Relaxed structures from a DFT study of these cases:
- a parallel bilayer of MoS2 in AbA BcB stacking; sites lettered from the bottom, anions in capitals
- a parallel bilayer of MoS2 midway between AbA BcB and AbA CaC stacking; sites lettered from the bottom, anions in capitals

They can include metastable forms, forms that only their symmetry keeps from distorting, and reference structures, such as a clean host or a free molecule. Many lattices were held, and may come from another functional.

A free-standing sheet (2 Mo and 4 S atoms), relaxed in r2SCAN+rVV10:
6
Lattice="2.7463 -1.5856 0 2.7463 1.5856 0 0 0 24" pbc="T T F"
S 0 0 7.327
Mo 1.831 0 8.886
S 0 0 10.445
S 1.831 0 13.556
Mo 3.662 0 15.114
S 1.831 0 16.673

A free-standing sheet (2 Mo and 4 S atoms), relaxed in r2SCAN+rVV10 with the layers' lateral shift held:
6
Lattice="2.7463 -1.5856 0 2.7463 1.5856 0 0 0 24" pbc="T T F"
S 0 0 7.273
Mo 1.831 0 8.832
S 0 0 10.391
S 2.746 0 13.609
Mo 4.577 0 15.168
S 2.746 0 16.727

A free-standing sheet (2 Mo and 4 S atoms), relaxed in rev-vdW-DF2:
6
Lattice="2.7394 -1.5816 0 2.7394 1.5816 0 0 0 24" pbc="T T F"
S 0 0 7.347
Mo 1.826 0 8.917
S 0 0 10.49
S 1.826 0 13.511
Mo 3.653 0 15.082
S 1.826 0 16.653

A free-standing sheet (2 Mo and 4 S atoms), relaxed in rev-vdW-DF2 with the layers' lateral shift held:
6
Lattice="2.7394 -1.5816 0 2.7394 1.5816 0 0 0 24" pbc="T T F"
S 0 0 7.289
Mo 1.826 0 8.86
S 0 0 10.432
S 2.74 0 13.568
Mo 4.566 0 15.14
S 2.739 0 16.711

A free-standing sheet (2 Mo and 4 S atoms), relaxed in LDA:
6
Lattice="2.7023 -1.5602 0 2.7023 1.5602 0 0 0 24" pbc="T T F"
S 0 0 7.44
Mo 1.802 0 8.997
S 0 0 10.556
S 1.802 0 13.445
Mo 3.603 0 15.003
S 1.802 0 16.56

A free-standing sheet (2 Mo and 4 S atoms), relaxed in LDA with the layers' lateral shift held:
6
Lattice="2.7023 -1.5602 0 2.7023 1.5602 0 0 0 24" pbc="T T F"
S -0.001 0 7.365
Mo 1.802 0 8.921
S 0.001 0 10.48
S 2.703 0 13.52
Mo 4.504 0 15.079
S 2.702 0 16.635
